Relaxed structures from a DFT study of these cases:
- the reaction RuO4 → RuO3* + O* at a full inhibitor layer of 1,3-dimethylimidazol-2-ylidene (bound by IMe → C5H7N2* + ½ H2; 3.4 per nm²) on bare TiN(100)
- RuO4 adsorbed on a full inhibitor layer of 1,3-dimethylimidazol-2-ylidene (bound by IMe → C5H7N2* + ½ H2; 3.4 per nm²), less one molecule per cell, on bare TiN(100)
- the reaction RuO4 → RuO3* + O* at a full inhibitor layer of 1,3-dimethylimidazol-2-ylidene (bound by IMe → C5H7N2* + ½ H2; 3.4 per nm²), less one molecule per cell, on bare TiN(100)

They can include metastable forms and reference structures, such as a clean host or a free molecule. Learned potentials proposed many of the starting structures, and made any amorphous part.

A slab (C25H35N90O4RuTi80), relaxed in r2SCAN+rVV10 with the first 80 atoms held:
235
Lattice="13.3585 0 0 0 13.3585 0 0 0 25" pbc="T T F"
N 0 0 6
N 6.679 0 6
Ti 4.676 0.668 6
Ti 11.355 0.668 6
N 2.672 1.336 6
N 9.351 1.336 6
Ti 0.668 2.004 6
Ti 7.347 2.004 6
N 5.343 2.672 6
N 12.023 2.672 6
Ti 3.34 3.34 6
Ti 10.019 3.34 6
N 1.336 4.008 6
N 8.015 4.008 6
Ti 6.011 4.676 6
Ti 12.691 4.676 6
N 4.008 5.343 6
N 10.687 5.343 6
Ti 2.004 6.011 6
Ti 8.683 6.011 6
N 0 6.679 6
N 6.679 6.679 6
Ti 4.676 7.347 6
Ti 11.355 7.347 6
N 2.672 8.015 6
N 9.351 8.015 6
Ti 0.668 8.683 6
Ti 7.347 8.683 6
N 5.343 9.351 6
N 12.023 9.351 6
Ti 3.34 10.019 6
Ti 10.019 10.019 6
N 1.336 10.687 6
N 8.015 10.687 6
Ti 6.011 11.355 6
Ti 12.691 11.355 6
N 4.008 12.023 6
N 10.687 12.023 6
Ti 2.004 12.691 6
Ti 8.683 12.691 6
Ti 0 0 8.112
Ti 6.679 0 8.112
N 4.676 0.668 8.112
N 11.355 0.668 8.112
Ti 2.672 1.336 8.112
Ti 9.351 1.336 8.112
N 0.668 2.004 8.112
N 7.347 2.004 8.112
Ti 5.343 2.672 8.112
Ti 12.023 2.672 8.112
N 3.34 3.34 8.112
N 10.019 3.34 8.112
Ti 1.336 4.008 8.112
Ti 8.015 4.008 8.112
N 6.011 4.676 8.112
N 12.691 4.676 8.112
Ti 4.008 5.343 8.112
Ti 10.687 5.343 8.112
N 2.004 6.011 8.112
N 8.683 6.011 8.112
Ti 0 6.679 8.112
Ti 6.679 6.679 8.112
N 4.676 7.347 8.112
N 11.355 7.347 8.112
Ti 2.672 8.015 8.112
Ti 9.351 8.015 8.112
N 0.668 8.683 8.112
N 7.347 8.683 8.112
Ti 5.343 9.351 8.112
Ti 12.023 9.351 8.112
N 3.34 10.019 8.112
N 10.019 10.019 8.112
Ti 1.336 10.687 8.112
Ti 8.015 10.687 8.112
N 6.011 11.355 8.112
N 12.691 11.355 8.112
Ti 4.008 12.023 8.112
Ti 10.687 12.023 8.112
N 2.004 12.691 8.112
N 8.683 12.691 8.112
N 0.005 0.004 10.245
N 6.688 0.013 10.241
Ti 4.687 0.652 10.231
Ti 11.378 0.657 10.245
N 2.67 1.333 10.245
N 9.352 1.34 10.245
Ti 0.652 2.009 10.246
Ti 7.319 2.024 10.228
N 5.336 2.675 10.248
N 12.015 2.664 10.247
Ti 3.355 3.359 10.232
Ti 10.024 3.385 10.232
N 1.331 4 10.24
N 8.016 4.006 10.228
Ti 12.677 4.649 10.226
Ti 6.029 4.679 10.249
N 4.017 5.338 10.232
N 10.684 5.342 10.234
Ti 2.016 5.972 10.214
N 6.681 6.682 10.238
N 13.355 6.682 10.233
Ti 4.697 7.31 10.22
Ti 11.292 7.314 10.207
N 2.683 8.012 10.233
N 9.35 8.019 10.24
Ti 0.682 8.715 10.231
Ti 7.392 8.669 10.238
N 5.352 9.35 10.24
N 12.018 9.348 10.238
Ti 9.996 10.03 10.245
Ti 3.33 10.059 10.219
N 1.331 10.688 10.238
Ti 6.027 11.383 10.235
Ti 12.696 11.382 10.242
N 4.008 12.029 10.24
N 10.684 12.019 10.245
Ti 8.673 12.661 10.237
Ti 8.672 6.006 10.3
N 8.008 10.681 10.277
Ti 1.987 12.662 10.253
Ti 2.659 1.329 12.229
Ti 9.364 1.324 12.214
Ti 0.017 6.681 12.196
Ti 2.663 8.013 12.21
Ti 5.335 9.362 12.205
Ti 12.054 9.351 12.214
N 11.339 0.673 12.349
N 7.35 2.019 12.32
N 3.316 3.326 12.33
N 10.03 3.312 12.309
N 6.001 4.661 12.285
N 12.7 4.694 12.298
N 1.999 6.026 12.342
N 8.67 6.019 12.296
N 4.67 7.362 12.343
N 11.398 7.359 12.289
N 7.326 8.71 12.348
N 3.357 9.992 12.312
N 12.69 11.328 12.339
N 5.994 11.361 12.324
N 8.694 12.695 12.331
Ti 6.674 0.013 12.399
N 4.663 0.671 12.366
N 0.68 1.998 12.355
Ti 5.311 2.683 12.431
Ti 12.054 2.662 12.395
Ti 1.336 4.007 12.422
Ti 3.97 5.344 12.359
N 0.665 8.665 12.371
N 10.025 10.019 12.358
Ti 1.365 10.67 12.387
Ti 4.003 12.015 12.422
Ti 10.682 12.02 12.429
N 2.009 12.697 12.363
Ti 13.334 13.332 12.398
Ti 7.966 10.721 12.462
Ti 6.614 6.691 12.649
Ti 8.011 3.956 12.659
Ti 10.735 5.332 12.677
Ti 9.396 8.069 12.663
Ru 8.821 5.972 14.271
O 8.098 4.061 14.411
O 10.732 5.356 14.44
O 6.83 6.567 14.37
O 9.505 7.911 14.397
C 7.016 0.162 14.543
H 10.244 1.201 14.626
C 5.171 2.897 14.623
C 12.268 2.916 14.613
C 1.089 4.185 14.61
C 4.171 5.208 14.555
C 1.703 10.613 14.613
C 4.007 11.659 14.621
C 10.793 12.024 14.629
C 13.049 13.161 14.615
H 7.777 0.925 14.738
H 2.444 7.351 14.684
H 12.46 10.007 14.652
H 1.621 1.773 14.807
H 1.034 5.263 14.816
H 4.073 8.092 14.845
H 4.849 10.976 14.805
C 7.559 11.064 14.796
H 2.48 0.209 14.926
H 6.092 0.539 14.991
H 4.501 2.11 14.999
H 6.17 2.713 15.026
H 7.306 8.46 14.982
H 10.679 10.995 14.989
H 9.927 12.562 15.025
H 1.978 3.827 15.145
H 13.102 8.41 15.145
H 9.371 2.681 15.178
N 13.276 3.577 15.238
N 4.724 4.162 15.209
N 2.825 11.046 15.248
H 4.244 12.564 15.195
C 3.339 7.431 15.313
N 7.361 12.321 15.291
N 11.989 12.599 15.254
C 1.778 0.882 15.416
C 10.135 1.937 15.425
C 13.001 9.46 15.425
N 3.898 6.117 15.53
N 0.51 0.211 15.623
N 11.419 2.576 15.615
N 0.935 10.09 15.612
N 7.564 10.29 15.925
C 7.417 8.852 15.981
H 9.866 1.395 16.333
H 3.037 7.859 16.268
H 12.425 9.533 16.346
H 2.182 1.187 16.381
H 8.288 8.384 16.436
C 13.036 3.666 16.593
C 4.816 4.423 16.559
H 6.519 8.615 16.557
C 2.747 10.804 16.605
C 12.152 12.665 16.624
C 7.301 12.326 16.665
C 11.86 3.039 16.831
C 4.297 5.658 16.765
C 1.555 10.202 16.837
C 13.337 13.277 16.857
C 7.425 11.041 17.067
H 5.248 3.713 17.241
H 7.147 13.239 17.214
H 0.366 4.164 17.254
H 3.545 11.086 17.271
H 11.404 12.279 17.296
H 11.307 2.876 17.74
H 4.185 6.243 17.662
H 1.091 9.864 17.748
H 0.482 0.176 17.773
H 7.394 10.587 18.043
